Relaxed surfaces of LaIrPO (P4/nmm)

Miller indices refer to the conventional cell with roughly a = 4.1 Å, c = 8.1 Å. A slab's termination, or an adsorbate's site, needn't be the most stable one. Unless it was free, the lattice is the bulk crystal's, which may come from another functional.

A (001) slab (2 Ir, 2 La, 2 O and 2 P atoms), relaxed in r2SCAN with the first 2 atoms held:
8
Lattice="3.999 0 0 0 3.999 0 0 0 22.5115" pbc="T T F"
La 2.999 2.999 10.332
P 1 1 12.146
La 1 1 7.823
O 2.999 1 8.973
O 1 2.999 8.973
Ir 2.999 1 13.367
Ir 1 2.999 13.367
P 2.999 2.999 14.632

A (001) slab (2 Ir, 2 La, 2 O and 2 P atoms), relaxed in r2SCAN with the first 4 atoms held:
8
Lattice="3.999 0 0 0 3.999 0 0 0 22.5115" pbc="T T F"
La 1 1 6.573
O 2.999 1 7.723
O 1 2.999 7.723
La 2.999 2.999 9.082
P 1 1 10.75
Ir 2.999 1 11.994
Ir 1 2.999 11.994
P 2.999 2.999 13.255

A (001) slab with H added as an adsorbate (1 H, 8 Ir, 8 La, 8 O and 8 P atoms), relaxed in r2SCAN with the first 16 atoms held:
33
Lattice="7.9979 0 0 0 7.9979 0 0 0 22.5115" pbc="T T F"
P 2.999 2.999 6.629
P 6.998 2.999 6.629
P 2.999 6.998 6.629
P 6.998 6.998 6.629
Ir 2.999 1 7.895
Ir 6.998 1 7.895
Ir 1 2.999 7.895
Ir 4.999 2.999 7.895
Ir 2.999 4.999 7.895
Ir 6.998 4.999 7.895
Ir 1 6.998 7.895
Ir 4.999 6.998 7.895
P 1 1 9.116
P 4.999 1 9.116
P 1 4.999 9.116
P 4.999 4.999 9.116
La 2.999 2.999 10.76
La 6.998 2.999 10.794
La 2.999 6.998 10.794
La 6.999 6.998 10.885
O 3 0.99 12.098
O 0.99 2.999 12.097
O 5.009 2.999 12.098
O 3 5.009 12.098
O 6.998 1.01 12.244
O 6.998 4.989 12.244
O 1.01 6.998 12.244
O 4.989 6.998 12.244
La 1.056 1.057 13.313
La 4.943 1.056 13.313
La 1.056 4.942 13.313
La 4.943 4.943 13.313
H 2.994 2.999 14.264

A (001) slab with H added as an adsorbate (1 H, 8 Ir, 8 La, 8 O and 8 P atoms), relaxed in r2SCAN with the first 16 atoms held:
33
Lattice="7.9979 0 0 0 7.9979 0 0 0 22.5115" pbc="T T F"
P 2.999 2.999 6.629
P 6.998 2.999 6.629
P 2.999 6.998 6.629
P 6.998 6.998 6.629
Ir 2.999 1 7.895
Ir 6.998 1 7.895
Ir 1 2.999 7.895
Ir 4.999 2.999 7.895
Ir 2.999 4.999 7.895
Ir 6.998 4.999 7.895
Ir 1 6.998 7.895
Ir 4.999 6.998 7.895
P 1 1 9.116
P 4.999 1 9.116
P 1 4.999 9.116
P 4.999 4.999 9.116
La 2.999 3.039 10.794
La 6.998 2.986 10.778
La 2.999 6.959 10.794
La 6.998 7.012 10.778
O 2.999 1 12.122
O 6.998 4.999 12.068
O 6.998 1 12.233
O 0.991 2.992 12.192
O 5.008 2.992 12.192
O 2.999 4.999 12.176
O 0.991 7.005 12.192
O 5.008 7.005 12.192
La 1.037 1 13.278
La 4.961 1 13.278
La 0.942 4.999 13.321
La 5.056 4.999 13.321
H 6.998 4.999 14.797

A (001) slab with CO added as an adsorbate (1 C, 8 Ir, 8 La, 9 O and 8 P atoms), relaxed in r2SCAN with the first 16 atoms held:
34
Lattice="7.9979 0 0 0 7.9979 0 0 0 22.5115" pbc="T T F"
P 2.999 2.999 6.629
P 6.998 2.999 6.629
P 2.999 6.998 6.629
P 6.998 6.998 6.629
Ir 2.999 1 7.895
Ir 6.998 1 7.895
Ir 1 2.999 7.895
Ir 4.999 2.999 7.895
Ir 2.999 4.999 7.895
Ir 6.998 4.999 7.895
Ir 1 6.998 7.895
Ir 4.999 6.998 7.895
P 1 1 9.116
P 4.999 1 9.116
P 1 4.999 9.116
P 4.999 4.999 9.116
La 3.005 2.994 10.755
La 6.989 3.009 10.842
La 2.99 7.008 10.841
La 7.005 6.992 10.954
O 3.018 1.011 12.134
O 1.005 3 12.066
O 4.987 2.981 12.136
O 2.999 4.994 12.065
O 7.024 1.023 12.286
O 6.956 4.98 12.253
O 1.019 7.041 12.253
O 4.976 6.973 12.286
La 1.044 4.956 13.344
La 4.979 1.02 13.353
La 1.102 1.135 13.376
La 4.865 4.898 13.376
C 2.612 3.383 14.646
O 3.483 2.506 14.777

A (001) slab with CO added as an adsorbate (1 C, 8 Ir, 8 La, 9 O and 8 P atoms), relaxed in r2SCAN with the first 16 atoms held:
34
Lattice="7.9979 0 0 0 7.9979 0 0 0 22.5115" pbc="T T F"
P 2.999 2.999 6.629
P 6.998 2.999 6.629
P 2.999 6.998 6.629
P 6.998 6.998 6.629
Ir 2.999 1 7.895
Ir 6.998 1 7.895
Ir 1 2.999 7.895
Ir 4.999 2.999 7.895
Ir 2.999 4.999 7.895
Ir 6.998 4.999 7.895
Ir 1 6.998 7.895
Ir 4.999 6.998 7.895
P 1 1 9.116
P 4.999 1 9.116
P 1 4.999 9.116
P 4.999 4.999 9.116
La 2.999 2.991 10.752
La 6.998 2.984 10.816
La 2.999 7.011 10.862
La 6.998 7.017 11.003
O 0.991 2.997 12.047
O 5.007 2.997 12.047
O 2.999 1.015 12.102
O 2.999 4.993 12.096
O 6.998 1.024 12.297
O 6.998 4.969 12.285
O 1.029 7.006 12.318
O 4.969 7.006 12.318
La 1.077 4.879 13.336
La 4.922 4.879 13.336
La 1.087 1.113 13.398
La 4.911 1.113 13.398
C 2.999 2.916 14.556
O 2.999 1.706 14.97
